Relaxed structures: Nb(110) on ZrO2(110) (polar orthorhombic hafnia structure)

The metal film is strained to fit the substrate, and the learned potential PET-MAD placed it. DFT then relaxed the substrate's upper half and the film's two nearest planes, with the rest of the film rigid.

The substrate's slab alone (48 O and 24 Zr atoms), relaxed in r2SCAN+rVV10:
72
Lattice="-7.3076 5.0843 0 -7.3076 -5.0843 0 0 0 29.5167" pbc="T T F"
O -6.895 -1.652 5.522
O -9.794 1.207 5.5
O -2.486 1.207 5.5
O -6.895 3.432 5.522
O -9.684 -1.245 5.686
O -2.376 -1.245 5.686
Zr -11.385 0.017 5.941
Zr -4.077 0.017 5.941
Zr -8.015 -0.075 5.969
Zr -0.707 -0.075 5.969
O -13.302 0.846 6.035
O -5.995 0.846 6.035
O -11.787 -1.805 6.818
O -4.48 -1.805 6.818
Zr -9.81 -2.55 7.251
Zr -6.332 -2.519 7.267
Zr -9.81 2.534 7.251
Zr -6.332 2.565 7.267
O -8.114 -3.813 7.598
O -8.114 1.271 7.598
O -8.056 -1.252 7.718
O -10.989 0.742 7.717
O -3.681 0.742 7.717
O -8.056 3.832 7.718
O -5.965 -3.821 9.092
O -10.411 -1.829 9.13
O -3.103 -1.829 9.13
O -5.965 1.264 9.092
O -5.863 -1.271 9.201
O -5.863 3.813 9.201
Zr -7.686 0.022 9.422
Zr -0.378 0.022 9.422
Zr -11.505 -0.018 9.591
Zr -4.197 -0.018 9.591
O -9.514 0.711 10.001
O -2.206 0.711 10.001
O -7.998 -1.832 10.467
O -7.998 3.253 10.467
Zr -6.017 -2.56 10.867
Zr -6.017 2.525 10.867
Zr -9.836 -2.519 11.035
Zr -9.836 2.566 11.035
O -7.113 -4.372 11.326
O -7.113 0.713 11.326
O -11.659 1.272 11.256
O -4.352 1.272 11.256
O -11.557 -1.278 11.364
O -4.249 -1.278 11.364
O -6.529 -1.798 12.742
O -9.466 1.292 12.739
O -2.158 1.292 12.739
O -6.529 3.287 12.742
O -9.409 -1.269 12.859
O -2.101 -1.269 12.859
Zr -11.189 0.025 13.191
Zr -7.71 -0.007 13.206
Zr -3.882 0.025 13.191
Zr -0.402 -0.007 13.206
O -13.042 0.739 13.638
O -5.734 0.739 13.638
O -11.525 -1.692 14.424
O -4.218 -1.692 14.424
Zr -9.507 -2.614 14.488
Zr -6.135 -2.525 14.518
Zr -9.507 2.47 14.488
Zr -6.135 2.56 14.518
O -7.838 -3.786 14.771
O -7.838 1.299 14.771
O -10.629 0.894 14.935
O -3.321 0.894 14.935
O -7.727 -1.333 14.958
O -7.727 3.751 14.958

The strained film alone (36 Nb atoms), relaxed in r2SCAN+rVV10:
36
Lattice="-7.3076 5.0843 0 -7.3076 -5.0843 0 0 0 29.5167" pbc="T T F"
Nb -7.317 -3.721 17.559
Nb -4.069 -2.591 17.559
Nb -9.753 -2.027 17.559
Nb -6.505 -0.897 17.559
Nb -12.189 -0.332 17.559
Nb -3.258 0.233 17.559
Nb -8.941 0.798 17.559
Nb -5.693 1.928 17.559
Nb -8.129 3.623 17.559
Nb -5.698 -3.156 19.641
Nb -8.134 -1.461 19.641
Nb -4.886 -0.332 19.641
Nb -10.57 0.233 19.641
Nb -1.638 0.798 19.641
Nb -7.322 1.363 19.641
Nb -4.074 2.493 19.641
Nb -9.758 3.058 19.641
Nb -6.51 4.188 19.641
Nb -7.323 -3.72 21.878
Nb -4.075 -2.591 21.878
Nb -9.759 -2.026 21.878
Nb -6.511 -0.896 21.878
Nb -12.195 -0.331 21.878
Nb -3.263 0.234 21.878
Nb -8.947 0.799 21.878
Nb -5.699 1.929 21.878
Nb -8.135 3.624 21.878
Nb -5.699 -3.155 24.208
Nb -8.135 -1.461 24.208
Nb -4.887 -0.331 24.208
Nb -10.571 0.234 24.208
Nb -1.639 0.799 24.208
Nb -7.323 1.364 24.208
Nb -4.075 2.494 24.208
Nb -9.759 3.059 24.208
Nb -6.511 4.189 24.208
